Relaxed point defects in BiAuS2 (Pnma)

Each is one defect in a periodic cell, named by the atoms that it adds and removes. Nearby atoms may have rearranged, and its site needn't be the most stable one. Unless it was free, the lattice is the bulk crystal's, which may come from another functional.

One S vacancy (Au16Bi16S31), relaxed in HSE06+D3(BJ):
63
Lattice="7.2915 -8.2783 0 14.583 0 0 7.2915 -8.2783 12.524" pbc="T T T"
Bi 5.258 -1.119 0.012
Bi 12.713 -1.094 0.014
Bi 5.31 -5.254 0.142
Bi 12.487 -5.314 0.133
Bi 9.39 -7.313 0.346
S 18.674 -7.321 1.404
S 4.086 -3.128 1.428
S 11.403 -3.149 1.41
S 15.342 -1.168 1.394
S 15.672 -5.226 1.682
S 15.725 -9.333 1.78
S 8.36 -5.109 1.822
Au 11.503 -7.494 2.131
Au 13.728 -9.19 2.959
Au 13.783 -5.172 2.997
Au 21.057 -9.4 3.051
Au 6.458 -5.225 3.094
Au 17.406 -5.266 3.229
Au 17.474 -9.303 3.31
Au 10.158 -5.121 3.279
S 11.788 -8.924 4.241
S 19.361 -9.323 4.633
S 4.683 -5.277 4.581
S 12.067 -5.122 4.558
S 14.952 -11.288 4.758
S 15.051 -7.231 4.85
S 22.343 -11.411 4.88
S 7.736 -7.27 4.893
Bi 12.842 -11.322 6.235
Bi 9.026 -9.329 6.21
Bi 16.235 -9.304 6.175
Bi 12.846 -7.298 6.224
Bi 16.278 -5.194 6.221
Bi 8.906 -5.104 6.158
Bi 20.247 -11.41 6.433
Bi 20.178 -7.29 6.358
S 14.009 -13.269 7.579
S 14.075 -9.348 7.634
S 21.515 -9.354 7.69
S 14.153 -5.208 7.676
S 9.786 -7.165 7.898
S 17.086 -11.406 8.01
S 17.105 -7.285 8.029
S 24.385 -11.368 8.054
Au 11.672 -7.197 9.21
Au 18.979 -11.508 9.316
Au 11.712 -11.355 9.313
Au 19.039 -7.294 9.297
Au 15.344 -11.334 9.548
Au 15.329 -7.267 9.53
Au 8.101 -7.174 9.486
Au 22.628 -11.48 9.581
S 13.391 -7.279 10.771
S 20.815 -7.261 10.812
S 20.718 -11.562 10.866
S 13.457 -11.39 10.858
S 25.119 -13.537 11.118
S 17.744 -9.382 11.07
S 17.682 -13.57 11.2
S 10.401 -9.246 11.167
Bi 23.855 -15.613 12.401
Bi 16.554 -11.365 12.466
Bi 23.821 -11.45 12.459
